Trigonal V4C2SnGe from first principles

V4C2SnGe was derived from V2CSn (P63/mmc; itself a constructed crystal) by making a 2 + 2 superlattice of Sn and Ge (0001) planes (on the ordered crystal's own axes).

Method
We optimised the atoms and lattice with plane-wave r2SCAN in our DFT code, keeping the symmetry. We then ran the hybrid HSE06 (our DFT code) on the result. For comparison we relaxed it with PBEsol (our DFT code).

Computing times, on virtual CPUs of a shared AMD EPYC server
Method | k-points | One run
r2SCAN (our DFT code) | 12×12×1 | 48 s on 1 CPU
r2SCAN (VASP) | 12×12×1 | not given
PBEsol (our DFT code) | 12×12×1 | 29 s on 1 CPU
HSE06 (our DFT code) | 11×11×1 | 80 s on 6 CPUs
One run is the wall time to compute the 16-atom cell from scratch, at fixed geometry with those k-points, plus any analysis of its bands, orbitals and charges, which differs between methods.

The formation energy's elemental references include diamond-cubic C. HSE06 tends to make a metal's bands too wide and its moments too large, so a GGA is often nearer to measurement. The density of states is a broadened average over interpolated bands, and can be 20% or more from the value at the Fermi level itself.

Structure
The crystal is trigonal (P-3m1). Its primitive cell in POSCAR format:
V4C2SnGe
1.0
3.0534 0 0
-1.5267 2.6444 0
0 0 24.914
C V Ge Sn
4 8 2 2
Direct
0 0 0.0119
0 0 0.4881
0 0 0.25
0 0 0.75
0.6667 0.3333 0.292
0.6667 0.3333 0.7907
0.3333 0.6667 0.208
0.3333 0.6667 0.7093
0.3333 0.6667 0.0539
0.3333 0.6667 0.5286
0.6667 0.3333 0.4461
0.6667 0.3333 0.9714
0.6667 0.3333 0.1312
0.3333 0.6667 0.3688
0.6667 0.3333 0.6187
0.3333 0.6667 0.8813

Properties
Formation energy (eV/atom): r2SCAN gives −0.482, PBEsol gives −0.505
Volume per atom (Å³): r2SCAN gives 12.57, PBEsol gives 12.32
Bulk modulus (GPa): PBEsol gives 182
Density of states within 0.4 eV of E_F (states/eV per atom): r2SCAN gives 0.68, HSE06 gives 0.49, PBEsol gives 0.72

It has no band gap in r2SCAN, and the states at the Fermi level are mainly V d. It has none in HSE06 either.

Stability
At 0 K, PBEsol finds no imaginary vibration at the zone centre.